Relaxed crystal structures

LaCoN (Cmcm), relaxed in r2SCAN:
{"group": "Cmcm", "cell": {"a": 3.87, "b": 14.118, "c": 3.789}, "sites": [["La", "4c", 0, 0.1548, 0.25], ["Co", "4c", 0, 0.4566, 0.25], ["N", "4c", 0, 0.3295, 0.25]]}

CoZrN (P4/nmm), relaxed in r2SCAN:
{"group": "P4/nmm", "origin": 2, "cell": {"a": 3.151, "c": 7.302}, "sites": [["Co", "2c", 0.25, 0.25, 0.0741], ["N", "2c", 0.25, 0.25, 0.3604], ["Zr", "2c", 0.25, 0.25, 0.6727]]}

CoScN (P4/nmm), relaxed in r2SCAN:
{"group": "P4/nmm", "origin": 2, "cell": {"a": 3.109, "c": 7.245}, "sites": [["Co", "2c", 0.25, 0.25, 0.072], ["N", "2c", 0.25, 0.25, 0.3507], ["Sc", "2c", 0.25, 0.25, 0.6547]]}

CoThN (P4/nmm), relaxed in r2SCAN:
{"group": "P4/nmm", "origin": 2, "cell": {"a": 3.528, "c": 7.69}, "sites": [["Co", "2c", 0.25, 0.25, 0.0666], ["N", "2c", 0.25, 0.25, 0.3585], ["Th", "2c", 0.25, 0.25, 0.6815]]}

CaCoN (P4/nmm), relaxed in r2SCAN:
{"group": "P4/nmm", "origin": 2, "cell": {"a": 3.406, "c": 7.499}, "sites": [["Co", "2c", 0.25, 0.25, 0.0795], ["N", "2c", 0.25, 0.25, 0.318], ["Ca", "2c", 0.25, 0.25, 0.6611]]}

CoThN (Cmcm), relaxed in r2SCAN:
{"group": "Cmcm", "cell": {"a": 3.519, "b": 14.65, "c": 3.742}, "sites": [["Th", "4c", 0, 0.1554, 0.25], ["Co", "4c", 0, 0.461, 0.25], ["N", "4c", 0, 0.32, 0.25]]}

La3Co2N3 (I4/mmm), relaxed in r2SCAN:
{"group": "I4/mmm", "cell": {"a": 3.748, "c": 19.439}, "sites": [["N", "2a", 0, 0, 0], ["La", "2b", 0, 0, 0.5], ["Co", "4e", 0, 0, 0.0926], ["N", "4e", 0, 0, 0.1891], ["La", "4e", 0, 0, 0.3153]]}

Sr3Co2N4 (I4/mmm), relaxed in r2SCAN:
{"group": "I4/mmm", "cell": {"a": 3.825, "c": 21.487}, "sites": [["N", "4e", 0, 0, 0.0294], ["Sr", "2b", 0, 0, 0.5], ["Co", "4e", 0, 0, 0.1091], ["N", "4e", 0, 0, 0.188], ["Sr", "4e", 0, 0, 0.3114]]}

La3Co2N4 (I4/mmm), relaxed in r2SCAN:
{"group": "I4/mmm", "cell": {"a": 3.733, "c": 21.446}, "sites": [["N", "4e", 0, 0, 0.0305], ["La", "2b", 0, 0, 0.5], ["Co", "4e", 0, 0, 0.1117], ["N", "4e", 0, 0, 0.1955], ["La", "4e", 0, 0, 0.3118]]}

La9Co2N9 (I4/mmm), relaxed in r2SCAN:
{"group": "I4/mmm", "cell": {"a": 3.763, "c": 50.988}, "sites": [["N", "2a", 0, 0, 0], ["La", "2b", 0, 0, 0.5], ["Co", "4e", 0, 0, 0.0349], ["N", "4e", 0, 0, 0.0701], ["La", "4e", 0, 0, 0.1218], ["N", "4e", 0, 0, 0.1718], ["La", "4e", 0, 0, 0.2243], ["N", "4e", 0, 0, 0.2765], ["La", "4e", 0, 0, 0.3266], ["N", "4e", 0, 0, 0.3818], ["La", "4e", 0, 0, 0.4292]]}

Y3Co2N3 (I4/mmm), relaxed in r2SCAN:
{"group": "I4/mmm", "cell": {"a": 3.451, "c": 19.309}, "sites": [["N", "2a", 0, 0, 0], ["Y", "2b", 0, 0, 0.5], ["Co", "4e", 0, 0, 0.0932], ["N", "4e", 0, 0, 0.1914], ["Y", "4e", 0, 0, 0.3123]]}

CoZr4N4 (P4/nmm), relaxed in r2SCAN:
{"group": "P4/nmm", "origin": 2, "cell": {"a": 3.215, "c": 21.057}, "sites": [["Co", "2c", 0.25, 0.25, 0.0267], ["N", "2c", 0.25, 0.25, 0.1229], ["Zr", "2c", 0.25, 0.25, 0.2269], ["N", "2c", 0.25, 0.25, 0.3348], ["Zr", "2c", 0.25, 0.25, 0.4435], ["N", "2c", 0.25, 0.25, 0.5529], ["Zr", "2c", 0.25, 0.25, 0.6629], ["N", "2c", 0.25, 0.25, 0.7763], ["Zr", "2c", 0.25, 0.25, 0.889]]}

CoZr4N4 (Cmcm), relaxed in r2SCAN:
{"group": "Cmcm", "cell": {"a": 3.209, "b": 42.506, "c": 3.241}, "sites": [["Co", "4c", 0, 0.4815, 0.25], ["N", "4c", 0, 0.436, 0.25], ["Zr", "4c", 0, 0.3853, 0.25], ["N", "4c", 0, 0.3315, 0.25], ["Zr", "4c", 0, 0.2777, 0.25], ["N", "4c", 0, 0.2236, 0.25], ["Zr", "4c", 0, 0.1693, 0.25], ["N", "4c", 0, 0.1134, 0.25], ["Zr", "4c", 0, 0.0573, 0.25]]}

CoZr4N4 (P3m1), relaxed in r2SCAN:
{"group": "P3m1", "cell": {"a": 3.232, "c": 12.417}, "sites": [["Zr", "1a", 0, 0, 0], ["N", "1b", "1/3", "2/3", 0.1022], ["Zr", "1c", "2/3", "1/3", 0.2085], ["N", "1a", 0, 0, 0.3176], ["Zr", "1b", "1/3", "2/3", 0.4229], ["N", "1c", "2/3", "1/3", 0.5317], ["Zr", "1a", 0, 0, 0.644], ["N", "1b", "1/3", "2/3", 0.7368], ["Co", "1c", "2/3", "1/3", 0.8134]]}
